Relaxed structures: amorphous SiO2/HfO2 with an oxide layer of 75% Tc and 25% In

Each slab has the added oxide between SiO2 below and HfO2 above. Learned potentials melted, quenched and relaxed it. DFT then relaxed only its middle, for up to 12 steps.

A slab (Hf24In2O120Si24Tc6), relaxed in r2SCAN:
176
Lattice="10.5 0 0 0 10.5 0 0 0 32" pbc="T T F"
O 7.008 1.477 5.494
O 7.602 4.289 5.527
O 7.91 9.407 5.579
O 3.692 1.853 5.694
O 3.615 4.779 5.795
O 8.846 6.849 5.752
O 2.352 7.379 5.87
O 5.194 10.15 5.898
O 0.074 8.82 6.103
Si 6.789 10.482 6.138
O 2.514 9.981 6.196
Si 7.038 2.917 6.264
Si 9.007 8.393 6.305
Si 3.836 0.393 6.448
Si 3.943 3.288 6.449
Si 7.943 5.652 6.399
Si 2.973 6.073 6.617
Si 1.629 8.667 6.59
O 6.534 6.389 6.712
O 5.534 3.272 6.804
O 8.116 2.613 7.43
O 1.665 5.462 7.368
O 4.109 6.675 7.623
O 2.869 3.189 7.678
O 8.678 5.124 7.763
O 6.96 10.434 7.759
O 8.649 8.45 7.904
O 0.127 3.354 7.982
Si 5.672 6.67 8.043
O 3.984 0.674 8.054
Si 1.584 4.051 8.146
O 1.655 8.47 8.217
Si 9.042 3.619 8.278
O 6.181 8.06 8.739
Si 7.398 9.168 8.679
O 5.913 5.393 9.011
Si 3.639 0.466 9.584
O 1.812 4.239 9.759
Si 1.745 8.675 9.803
O 8.796 3.762 9.867
O 2.266 10.202 9.965
O 7.91 9.796 10.053
O 3.496 1.948 10.153
O 4.924 10.246 10.282
O 2.824 7.725 10.54
O 0.316 8.385 10.48
Si 5.722 5.169 10.635
O 5.241 3.654 10.96
Si 8.636 4.768 11.149
O 9.438 6.19 11.073
O 0.547 2.509 11.338
Si 1.619 3.727 11.283
O 7.143 5.291 11.349
O 4.843 6.363 11.276
Si 4.179 2.55 11.478
Si 9.988 7.617 11.649
Si 8.176 10.052 11.63
Si 3.782 7.454 11.819
O 8.993 0.935 11.915
Si 5.17 10.237 11.893
O 1.088 5.003 12.105
O 2.948 3.338 12.154
O 8.886 8.694 12.153
O 6.716 10.149 12.324
O 4.68 1.253 12.361
Si 9.81 2.282 12.382
O 8.967 3.722 12.363
O 4.409 8.866 12.387
O 0.407 7.311 12.946
O 2.954 6.738 13.023
Si 1.467 6.113 13.21
O 5.405 3.987 13.805
O 10.315 2.211 13.903
O 1.234 5.387 14.644
In 10.133 3.811 15.099
O 9.237 8.294 15.19
O 8.882 5.624 15.343
Tc 5.117 3.498 15.384
O 5.487 1.783 15.511
O 5.385 6.194 15.711
O 3.522 3.913 15.862
O 3.045 7.568 16.031
O 5.41 8.837 16.032
Tc 9.17 7.06 16.318
O 0.231 0.061 16.416
O 8.793 2.791 16.477
O 6.375 4.001 16.485
In 2.026 5.546 16.598
Tc 4.688 7.436 16.609
O 0.595 4.093 16.977
O 0.268 6.991 16.97
Hf 7.011 1.985 17.172
O 7.977 7.792 17.42
O 8.178 0.233 17.5
Tc 9.899 0.194 17.843
O 3.543 5.979 17.897
O 8.695 5.558 18.021
O 3.692 9.785 17.976
Hf 9.471 3.805 18.199
O 5.475 7.452 18.329
O 5.417 2.006 18.352
O 10.451 1.624 18.677
O 7.774 2.815 18.824
O 10.335 9.335 18.812
O 6.068 5.038 19.071
Hf 7.343 6.628 19.166
O 6.031 9.866 19.416
Tc 4.365 9.751 19.516
Hf 4.325 6.03 19.749
Hf 5.923 3.144 19.867
O 10.218 3.761 20.104
O 10.424 6.507 20.083
O 3.773 8.257 20.301
O 3.733 0.602 20.42
O 4.204 4.073 20.548
O 8.312 7.995 20.462
O 8.873 0.453 20.629
O 8.179 5.039 20.562
O 2.578 6.017 20.75
O 6.033 6.853 20.936
Hf 10.005 9.157 21.038
Hf 10.282 1.949 21.064
Tc 9.799 5.452 21.22
O 0.899 0.197 21.318
O 6.445 2.043 21.392
O 1.603 2.559 21.65
O 0.874 8.056 21.888
Hf 2.793 4.236 22.068
Hf 7.566 0.703 22.215
O 0.665 4.873 22.154
Hf 2.716 7.637 22.185
Hf 7.233 7.879 22.216
O 6.362 9.583 22.21
Hf 2.67 0.853 22.256
O 9.146 2.187 22.625
O 9.011 6.313 22.594
O 3.784 2.461 22.739
O 8.919 9.35 22.696
O 3.451 9.483 22.676
O 3.735 5.952 22.817
O 2.496 4.205 24.344
O 7.745 4.194 24.345
O 2.495 7.713 24.348
O 7.745 7.697 24.349
O 2.495 0.711 24.351
O 7.745 0.693 24.35
O 5.025 0.702 24.544
O 10.275 0.704 24.546
O 5.024 4.202 24.54
O 10.274 4.201 24.546
O 5.024 7.705 24.542
O 10.273 7.706 24.548
Hf 3.909 2.452 24.829
Hf 9.16 2.451 24.832
Hf 3.913 5.953 24.826
Hf 9.162 5.95 24.831
Hf 3.908 9.454 24.833
Hf 9.158 9.453 24.835
Hf 1.245 0.706 25.938
Hf 6.494 0.697 25.935
Hf 1.25 4.204 25.933
Hf 6.497 4.196 25.93
Hf 1.247 7.707 25.935
Hf 6.496 7.697 25.933
O 7.79 2.445 26.303
O 2.543 2.46 26.306
O 7.794 5.941 26.303
O 2.546 5.957 26.299
O 7.789 9.442 26.309
O 2.541 9.458 26.308
O 5.348 2.45 26.357
O 0.1 2.456 26.362
O 0.105 5.956 26.357
O 5.352 5.95 26.354
O 5.347 9.45 26.361
O 0.098 9.459 26.364

A slab (Hf24In2O120Si24Tc6), relaxed in r2SCAN:
176
Lattice="10.5 0 0 0 10.5 0 0 0 32" pbc="T T F"
O 0.666 5.363 5.383
O 9.705 2.914 5.465
O 4.953 0.424 5.823
O 2.442 7.147 5.752
O 10.183 0.298 5.892
O 7.594 1.298 5.903
O 0.193 8.203 5.989
O 2.316 9.972 5.989
Si 9.18 1.547 6.241
Si 10.303 4.247 6.198
O 4.221 5.457 6.231
Si 0.956 6.766 6.206
O 5.508 2.968 6.359
Si 6.073 1.426 6.505
O 6.653 5.391 6.496
O 4.506 8.368 6.451
Si 0.749 9.684 6.455
Si 3.874 9.891 6.526
O 9.153 5.271 6.657
Si 3.725 6.947 6.688
Si 5.353 4.503 6.876
O 0.578 3.699 7.519
Si 7.882 5.614 7.502
O 9.308 1.839 7.84
O 0.909 6.389 7.805
O 6.154 0.969 8.071
O 0.769 9.697 8.088
O 3.804 10.355 8.09
O 7.91 7.113 8.152
O 3.369 6.848 8.285
O 5.13 4.514 8.497
Si 10.492 2.656 8.615
O 7.689 4.542 8.723
Si 4.909 0.551 9.04
O 1.204 1.643 8.993
Si 2.011 6.292 8.991
Si 0.985 0.084 9.417
Si 6.317 4.755 9.582
O 4.389 1.919 9.732
O 2.248 4.828 9.711
Si 7.751 7.188 9.768
O 9.881 3.357 9.927
O 6.421 6.287 10.139
O 1.53 7.246 10.211
O 5.313 10.077 10.274
O 10.161 0.04 10.374
O 9.078 6.478 10.377
O 2.215 10.087 10.357
O 7.663 8.639 10.485
O 6.145 3.708 10.774
Si 4.947 2.661 11.066
Si 2.415 4.393 11.296
Si 10.014 3.403 11.545
O 3.68 3.464 11.641
O 1.09 3.642 11.832
Si 1.626 7.036 11.822
Si 5.274 10.448 11.86
Si 10.034 0.416 11.96
O 5.617 1.531 12.025
Si 9.226 6.246 11.976
Si 2.302 9.907 11.972
O 9.565 1.959 12.134
O 2.599 5.782 12.115
Si 7.772 8.796 12.116
O 9.135 4.63 12.181
O 0.17 6.761 12.457
O 2.209 8.375 12.464
O 3.775 10.343 12.46
O 1.025 0.201 12.594
O 8.113 7.272 12.642
O 6.336 9.445 12.616
O 8.926 9.869 12.563
O 9.802 1.112 14.895
O 2.147 6.82 15.063
O 3.567 9.219 15.107
O 9.557 3.794 15.237
O 7.689 8.502 15.252
O 6.643 0.491 15.432
In 5.623 9.265 15.602
Hf 8.455 10.397 15.726
O 1.381 2.447 15.813
O 4.916 3.755 15.846
O 0.83 9.128 15.822
Tc 2.289 8.27 15.875
Tc 10.225 2.515 16.099
O 5.561 7.443 16.688
In 7.7 7.422 17.003
O 8.848 1.368 17.101
O 0.486 6.555 17.283
Tc 4.872 4.008 17.492
O 2.883 8.038 17.504
O 8.604 9.314 17.602
O 10.32 3.27 17.759
O 3.599 5.051 17.838
O 6.357 4.79 17.993
O 8.709 5.971 18.009
O 5.19 9.873 17.997
O 4.674 2.464 18.325
Hf 4.79 8.025 18.5
Hf 8.909 0.309 18.895
Tc 10.462 6.477 18.895
O 0.156 1.081 19.036
O 6.657 7.445 19.154
Hf 5.281 0.788 19.441
O 7.252 1.357 19.404
O 0.766 7.814 19.503
O 0.622 5.025 19.608
Hf 7.473 5.487 19.727
Hf -0.001 2.913 19.777
O 8.655 3.904 20.043
O 3.355 0.331 20.058
O 9.017 6.871 20.22
O 3.899 7.492 20.163
O 2.939 4.338 20.649
O 6.111 4.245 20.719
O 6.043 9.651 20.706
O 9.037 9.707 20.706
O 1.657 2.122 20.857
Hf 7.585 8.281 20.959
O 9.368 1.839 21.188
Hf 7.398 2.613 21.241
O 5.5 1.614 21.3
Tc 2.245 0.577 21.5
O 1.938 9.28 21.484
O 6.972 6.482 21.626
Hf 3.169 7.729 21.916
O 1.736 6.224 22.094
Tc 2.629 4.667 22.253
Hf 9.262 0.25 22.479
Hf 5.778 0.031 22.571
O 3.482 0.878 22.614
Hf 5.912 5.095 22.562
O 4.109 6.055 22.626
O 0.75 0.504 22.656
O 7.504 1.116 22.699
O 1.235 3.744 22.742
O 7.643 9.115 22.834
O 4.144 3.717 22.876
O 7.467 3.803 22.887
O 4.437 8.947 22.885
O 2.449 2.127 24.535
O 5.952 2.125 24.53
O 9.451 2.129 24.529
O 2.458 7.378 24.517
O 5.952 7.376 24.527
O 9.451 7.378 24.52
O 2.457 4.652 24.719
O 5.955 4.652 24.72
O 9.455 4.656 24.718
O 2.456 9.907 24.713
O 5.957 9.903 24.726
O 9.454 9.906 24.721
Hf 0.704 3.541 25.014
Hf 4.206 3.537 25.013
Hf 7.705 3.538 25.009
Hf 0.705 8.793 24.999
Hf 4.204 8.789 25.005
Hf 7.705 8.79 25.011
Hf 2.454 0.872 26.115
Hf 5.956 0.875 26.115
Hf 9.455 0.877 26.113
Hf 2.458 6.129 26.103
Hf 5.956 6.123 26.11
Hf 9.456 6.128 26.105
O 0.698 2.173 26.491
O 4.204 2.169 26.489
O 7.703 2.17 26.484
O 0.707 4.984 26.533
O 4.207 4.979 26.535
O 7.706 4.977 26.534
O 0.706 7.424 26.47
O 4.199 7.421 26.48
O 7.708 7.418 26.483
O 0.707 10.229 26.531
O 4.201 10.227 26.534
O 7.707 10.227 26.541

A slab (Hf24In2O120Si24Tc6), relaxed in r2SCAN:
176
Lattice="10.5 0 0 0 10.5 0 0 0 32" pbc="T T F"
O 6.724 8.22 5.234
O 9.567 7.525 5.256
O 1.742 6.793 5.711
O 4.538 7.1 5.755
Si 8.147 7.855 6.024
Si 0.199 6.823 6.234
Si 5.357 8.448 6.173
O 7.968 3.675 6.404
O 10.166 5.298 6.483
Si 3.17 6.574 6.484
O 4.016 9.436 6.515
O 6.979 1.038 6.696
O 5.403 3.307 6.684
O 3.407 5.007 6.735
O 8.493 9.266 6.806
O 7.877 6.436 6.868
Si 6.842 2.643 7.032
Si 8.683 5.002 7.09
O 6.141 8.973 7.53
Si 7.304 10.127 7.517
O 0.11 7.643 7.636
Si 4.506 4.257 7.651
O 3.148 7.397 7.888
Si 3.329 9.028 7.963
O 1.824 9.548 8.213
O 6.963 2.756 8.642
O 5.345 5.358 8.564
O 3.683 3.305 8.662
O 8.854 4.557 8.663
Si 0.592 8.653 8.8
O 7.638 0.006 9.044
O 9.391 1.949 9.289
O 4.172 9.455 9.279
O 10.077 9.801 9.283
Si 8.322 3.202 9.398
Si 9.016 0.388 9.754
O 1.087 7.735 10.042
Si 5.337 5.856 10.14
Si 3.376 3.621 10.212
O 1.913 4.322 10.413
O 4.644 7.274 10.527
O 6.861 6.076 10.657
Si 4.643 8.893 10.739
O 4.503 4.638 10.842
O 7.882 3.393 10.929
O 3.328 2.19 10.956
O 9.413 6.737 11.044
O 6.083 9.547 11.115
O 8.626 10.463 11.277
Si 0.383 7.311 11.433
Si 7.968 6.54 11.748
O 10.188 3.927 11.876
Si 1.194 4.475 11.867
O 1.254 0.831 11.999
O 3.713 9.278 12.038
Si 7.417 9.607 12.025
O 1.171 6.085 12.195
Si 2.478 1.9 12.302
Si 8.648 3.758 12.304
O 0.244 8.689 12.275
O 7.676 8.017 12.393
O 1.986 3.386 12.823
O 8.093 5.241 12.78
Si 0.654 10.111 12.943
O 3.486 1.146 13.322
O 8.448 2.531 13.341
O 7.306 0.029 13.362
Si 3.437 10.012 13.485
O 9.908 0.245 13.722
O 1.887 9.712 13.927
Si 8.492 1.001 13.967
O 4.366 9.594 14.72
O 9.932 4.9 15.22
O 7.839 6.651 15.332
O 8.351 1.087 15.55
O 0.693 2.098 15.594
Tc 8.514 5.289 16.024
O 7.377 3.945 16.099
O 3.854 5.609 16.564
O 0.027 10.121 16.611
O 2.706 0.462 16.665
O 5.596 7.935 16.72
Hf 4.353 9.649 16.7
Tc 1.02 0.962 16.78
In 7.376 1.924 17.011
O 5.824 0.463 17.269
O 3.144 8.085 17.305
Tc 4.737 6.634 17.54
O 8.843 5.585 17.734
O 8.39 8.308 17.924
O 6.133 5.645 18.009
O 3.603 2.538 18.347
O 0.715 1.645 18.364
O 8.882 2.851 18.468
O 6.327 2.739 18.648
O 0.578 8.185 18.594
O 4.068 9.856 18.911
Hf 7.491 4.385 18.976
O 1.543 4.057 19.242
O 4.127 6.829 19.18
Tc 9.469 8.546 19.168
Hf 5.357 0.919 19.257
Hf 2.597 8.322 19.31
O 9.358 10.178 19.645
Tc 2.938 3.128 19.788
O 6.364 8.332 19.837
Hf 10.255 3.003 19.889
O 9.17 4.65 20.315
O 3.953 4.362 20.455
O 6.662 0.504 20.611
O 2.042 6.811 20.585
O 9.064 7.527 20.559
O 1.793 9.626 20.622
O 4.259 1.814 20.691
O 1.752 2.024 20.704
O 6.706 4.775 20.759
Tc 5.803 8.279 21.42
O 9.058 2.454 21.477
O 5.025 6.773 21.625
O 4.652 9.501 21.74
In 8.314 0.597 21.928
O 1.085 4.066 21.969
Hf 8.166 4.266 22.116
Hf 1.541 6.027 22.251
O 9.589 9.555 22.34
Hf 5.092 4.728 22.398
Hf 1.274 9.787 22.44
O 6.362 3.075 22.519
O 7.161 8.34 22.514
Hf 5.076 1.451 22.574
Hf 9.13 7.64 22.738
O 0.666 7.859 22.676
Hf 1.857 2.456 22.833
O 0.38 0.996 22.927
O 3.776 3.116 22.87
O 9.826 5.704 22.907
O 3.085 0.572 23.096
O 3.308 5.666 23.115
O 6.725 0.47 23.222
O 6.894 5.538 23.158
O 1.579 1.849 24.791
O 5.091 1.85 24.788
O 8.584 1.856 24.789
O 1.587 7.099 24.784
O 5.082 7.101 24.786
O 8.583 7.104 24.783
O 1.585 4.569 24.98
O 5.084 4.572 24.976
O 8.584 4.576 24.984
O 1.582 9.822 24.981
O 5.083 9.823 24.985
O 8.583 9.827 24.98
Hf 3.333 0.436 25.271
Hf 6.833 0.442 25.273
Hf 10.333 0.441 25.273
Hf 3.334 5.688 25.267
Hf 6.833 5.69 25.266
Hf 10.335 5.688 25.266
Hf 1.583 3.102 26.374
Hf 5.085 3.104 26.371
Hf 8.583 3.103 26.375
Hf 1.582 8.349 26.369
Hf 5.082 8.351 26.372
Hf 8.582 8.354 26.368
O 3.335 1.807 26.741
O 6.837 1.809 26.749
O 10.331 1.808 26.749
O 3.333 7.055 26.742
O 6.832 7.058 26.741
O 10.335 7.058 26.738
O 3.334 4.249 26.797
O 6.831 4.252 26.795
O 10.335 4.251 26.798
O 3.33 9.498 26.8
O 6.833 9.5 26.798
O 10.331 9.499 26.797

A slab (Hf24In2O120Si24Tc6), relaxed in r2SCAN:
176
Lattice="10.5 0 0 0 10.5 0 0 0 32" pbc="T T F"
O 8.241 4.316 5.379
O 5.349 4.508 5.512
O 0.232 5.026 5.498
O 10.277 2.437 5.901
O 2.716 5.594 5.912
O 0.695 7.567 5.969
Si 9.689 3.949 6.085
O 0.072 10.287 6.147
Si 6.854 4.629 6.194
O 8.18 1.117 6.341
Si 1.188 6.043 6.316
O 2.595 9.152 6.328
Si 3.985 4.705 6.438
O 5.634 1.477 6.561
Si 0.996 9.025 6.636
Si 9.772 1.103 6.699
O 3.477 3.138 6.676
O 6.851 6.189 6.704
O 5.046 8.304 7.14
Si 7.044 1.832 7.256
O 6.988 3.467 7.345
Si 4.295 1.884 7.373
Si 3.743 9.258 7.477
Si 5.669 6.847 7.643
O 3.729 0.395 7.691
O 9.613 4.097 7.712
O 4.532 5.652 7.688
O 0.929 5.877 7.927
O 0.747 9.041 8.246
O 9.845 1.242 8.351
O 7.288 1.22 8.752
O 4.702 2.615 8.758
Si 10.188 5.199 8.75
O 3.22 8.6 8.87
O 8.946 6.193 9.035
O 6.398 7.083 9.068
Si 8.712 1.264 9.545
Si 1.738 8.796 9.494
O 2.633 4.069 9.833
Si 7.68 6.619 9.938
Si 3.959 3.158 10.048
O 0.172 4.588 10.179
O 1.196 7.501 10.291
O 8.646 2.571 10.527
O 8.949 0.051 10.607
O 1.811 10.014 10.557
O 3.55 1.816 10.863
O 8.17 7.828 10.883
O 4.889 4.036 11.021
Si 1.539 4.346 11.018
O 7.242 5.454 10.976
Si 1.213 7.162 11.881
O 1.609 3.053 12.037
O 1.804 5.656 11.968
Si 8.125 2.633 12.077
O 6.517 2.407 12.215
Si 1.729 9.915 12.179
Si 9.193 10.496 12.227
Si 2.892 2.057 12.325
Si 8.681 7.757 12.416
Si 5.328 3.481 12.481
O 10.214 7.236 12.476
Si 7.384 5.266 12.585
O 2.072 8.367 12.594
O 0.225 10.247 12.573
O 8.477 4.065 12.753
O 2.598 0.579 12.893
O 8.789 1.406 12.883
O 8.436 9.258 12.944
O 4.037 2.819 13.22
O 5.983 4.758 13.236
O 7.834 6.657 13.263
O 5.007 8.552 14.116
O 0.338 2.788 14.87
O 1.224 0.245 15.364
Tc 4.438 8.722 15.68
Tc 0.206 1.473 15.918
O 7.13 2.876 15.931
O 3.074 7.742 15.925
O 9.081 0.974 16.015
O 8.609 7.683 15.955
O 4.036 10.322 15.97
O 6.708 5.699 16.099
O 4.041 4.518 16.195
O 9.356 5.082 16.751
Tc 8.106 6.316 16.797
O 5.747 8.219 16.855
O 1.533 4.814 17.232
O 0.057 9.555 17.368
Tc 6.928 2.429 17.527
O 6.314 0.849 17.639
O 0.707 2.107 17.565
Tc 3.208 4.644 17.627
O 1.154 7.238 18.12
O 5.803 3.503 18.187
In 10.353 3.859 18.175
O 8.444 2.824 18.521
O 7.889 6.703 18.541
Tc 1.004 8.854 18.543
O 3.286 3.188 18.564
O 3.682 6.062 18.553
In 6.462 9.019 18.591
O 2.507 9.749 18.633
O 8.259 9.858 18.759
O 10.46 8.881 20.03
O 9.828 4.602 20.073
O 5.011 8.691 20.061
O 4.577 1.195 20.407
O 2.013 4.689 20.429
O 7.286 1.265 20.547
O 9.828 1.291 20.461
O 7.297 4.638 20.524
O 2.082 1.201 20.551
O 4.524 4.598 20.571
Hf 8.416 6.293 20.628
O 2.349 8.11 20.594
O 7.593 8.159 20.641
Hf 3.32 6.277 20.709
Hf 3.406 10.025 20.695
Hf 8.617 10.145 20.655
Hf 3.391 2.869 20.779
Hf 8.536 2.901 20.766
O 10.102 6.572 21.736
Hf 0.702 4.719 21.933
Hf 0.683 1.221 21.983
Hf 5.91 1.18 22.016
Hf 5.917 4.665 22.018
O 4.841 6.607 22.002
Hf 0.825 8.274 21.99
Hf 6.024 8.287 21.965
O 10.032 3.063 22.19
O 10.091 9.899 22.224
O 4.784 2.886 22.306
O 4.769 9.919 22.269
O 2.069 2.999 22.412
O 2.084 6.36 22.439
O 7.354 6.37 22.418
O 2.12 9.948 22.404
O 7.326 9.99 22.409
O 7.315 2.963 22.455
O 0.944 1.198 24.099
O 6.194 1.2 24.101
O 0.946 4.704 24.1
O 6.195 4.698 24.101
O 0.945 8.199 24.1
O 6.194 8.202 24.1
O 3.474 1.2 24.297
O 8.721 1.198 24.297
O 3.473 4.699 24.298
O 8.725 4.699 24.297
O 3.473 8.201 24.296
O 8.723 8.195 24.297
Hf 2.362 2.949 24.581
Hf 7.61 2.949 24.583
Hf 7.61 6.447 24.584
Hf 2.36 6.45 24.584
Hf 7.609 9.947 24.583
Hf 2.36 9.951 24.582
Hf 4.948 1.199 25.688
Hf 10.196 1.197 25.684
Hf 4.947 4.699 25.687
Hf 10.198 4.699 25.687
Hf 4.946 8.2 25.686
Hf 10.197 8.196 25.687
O 3.802 2.949 26.112
O 9.052 2.949 26.11
O 0.994 2.951 26.052
O 6.244 2.952 26.058
O 9.051 6.447 26.113
O 0.993 6.452 26.059
O 3.8 6.451 26.111
O 6.241 6.45 26.055
O 0.994 9.949 26.057
O 6.245 9.949 26.059
O 9.053 9.947 26.107
O 3.803 9.952 26.11

A slab (Hf24In2O120Si24Tc6), relaxed in r2SCAN:
176
Lattice="10.5 0 0 0 10.5 0 0 0 32" pbc="T T F"
O 6.974 1.133 5.484
O 1.548 0.157 5.708
O 4.211 0.313 5.665
O 9.504 0.503 5.674
O 8.792 3.213 5.674
Si 8.408 1.641 6.073
O 10.424 8.464 6.202
Si 5.689 0.572 6.335
O 9.564 5.928 6.322
Si 2.854 0.858 6.38
Si 0.152 10.073 6.368
O 3.076 2.492 6.455
Si 8.686 4.574 6.619
O 7.142 5.053 6.601
O 6.045 9.573 6.829
Si 9.586 7.378 7.099
O 4.683 4.481 7.218
O 8.088 7.968 7.199
O 5.433 1.809 7.371
Si 4.251 2.934 7.517
O 8.391 1.663 7.708
Si 5.97 5.375 7.665
O 5.741 6.997 7.744
Si 6.633 8.383 7.742
O 2.651 0.529 7.991
O 0.504 2.255 8.046
O 0.215 10.229 8.003
O 9.149 4.119 8.113
Si 9.465 2.589 8.509
Si 1.196 0.878 8.625
O 10.138 7.206 8.633
O 3.826 2.789 9.057
O 6.43 4.784 9.1
O 6.766 9.087 9.184
O 3.777 5.302 9.661
O 1.781 1.246 10.13
O 9.367 2.26 10.118
Si 5.303 5.269 10.226
Si 10.024 7.737 10.169
O 9.118 9.095 10.298
Si 3.137 2.178 10.388
O 1.037 5.194 10.394
Si 7.529 9.361 10.565
O 5.717 6.765 10.68
Si 2.612 5.013 10.765
O 9.338 6.449 10.936
O 0.968 8.028 10.916
O 6.85 0.293 10.956
O 4.37 1.465 11.134
O 2.696 3.472 11.265
O 7.58 3.683 11.306
Si 8.918 2.839 11.577
O 5.266 4.417 11.612
Si 10.417 5.415 11.59
Si 5.475 0.529 11.81
O 2.899 6.242 11.794
O 7.224 8.424 11.854
O 4.61 9.668 12.042
O 9.965 3.969 12.107
Si 6.323 7.136 12.131
Si 1.722 7.3 12.193
Si 6.662 4.365 12.445
O 8.55 1.838 12.82
O 7.113 5.883 12.77
O 0.605 6.275 12.811
O 2.54 8.361 13.121
O 6.001 1.063 13.234
O 5.133 7.441 13.211
Si 4.111 8.698 13.211
Si 7.237 1.941 13.839
O 6.708 3.492 13.781
O 10.278 8.703 14.111
O 7.357 8.987 14.47
O 4.498 9.375 14.689
O 8.862 6.634 15.289
O 7.425 1.54 15.366
Tc 10.063 7.787 15.511
Tc 6.062 8.858 15.509
O 1.025 7.002 15.877
O 10.305 1.76 15.988
O 6.037 7.295 16.076
O 2.373 2.755 16.288
O 3.394 5.396 16.411
O 3.277 8.175 16.82
O 6.4 9.9 16.847
O 9.562 8.888 16.851
O 3.351 0.394 17.043
Tc 0.902 2.503 17.045
Hf 7.182 1.339 17.355
Tc 3.213 6.601 17.548
O 0.33 3.993 17.575
O 8.108 3.269 17.653
O 5.967 4.766 17.854
O 5.643 1.807 18.368
Tc 3.23 9.93 18.392
O 1.194 1.408 18.53
O 1.634 9.16 18.517
O 8.569 0.75 18.628
O 8.4 5.883 18.568
O 1.822 6.428 18.583
O 4.579 6.593 18.614
O 4.728 9.195 18.64
In 10.116 9.807 18.608
Tc 7.388 4.497 18.656
O 3.161 0.331 19.971
O 7.377 3.266 20.14
O 9.957 8.304 20.218
O 6.693 5.566 20.333
In 5.027 1.618 20.394
O 10.349 0.329 20.47
O 3.215 2.789 20.5
O 10.325 2.872 20.529
O 3.326 5.558 20.566
O 10.296 5.746 20.575
O 3.262 8.071 20.555
O 6.776 8.101 20.57
O 6.824 0.604 20.65
Hf 1.497 1.663 20.747
Hf 8.627 1.488 20.752
Hf 1.621 6.657 20.77
Hf 5.003 6.818 20.808
Hf 8.509 6.838 20.774
O 4.871 0.051 21.994
Hf 3.348 4.142 22.003
Hf 6.792 4.19 22.02
Hf 10.275 4.244 22.011
Hf 3.275 9.408 22.04
Hf 10.283 9.396 21.994
Hf 6.718 9.55 21.979
O 1.623 0.087 22.106
O 8.595 0.034 22.232
O 8.471 5.353 22.209
O 5.175 2.834 22.293
O 1.575 5.273 22.263
O 5.105 5.377 22.277
O 8.484 2.779 22.432
O 1.405 7.994 22.378
O 8.641 7.999 22.445
O 1.526 2.79 22.461
O 5.016 8.06 22.472
O 3.282 3.917 24.11
O 6.793 3.915 24.113
O 10.289 3.917 24.113
O 3.285 9.165 24.105
O 6.793 9.165 24.107
O 10.288 9.166 24.106
O 3.284 1.388 24.305
O 6.79 1.387 24.302
O 10.286 1.389 24.308
O 3.288 6.637 24.306
O 6.786 6.636 24.302
O 10.285 6.636 24.306
Hf 1.535 2.504 24.597
Hf 5.036 2.502 24.589
Hf 8.538 2.506 24.595
Hf 1.535 7.751 24.587
Hf 5.037 7.752 24.59
Hf 8.537 7.753 24.588
Hf 3.285 5.165 25.697
Hf 6.786 5.168 25.696
Hf 10.285 5.166 25.699
Hf 3.285 10.413 25.692
Hf 6.788 10.417 25.692
Hf 10.286 10.413 25.693
O 1.535 1.059 26.123
O 5.037 1.061 26.115
O 8.536 1.063 26.122
O 1.538 3.87 26.073
O 5.033 3.871 26.061
O 8.541 3.871 26.072
O 1.535 6.313 26.12
O 5.038 6.313 26.123
O 8.532 6.314 26.12
O 1.538 9.117 26.062
O 5.037 9.12 26.061
O 8.539 9.12 26.063
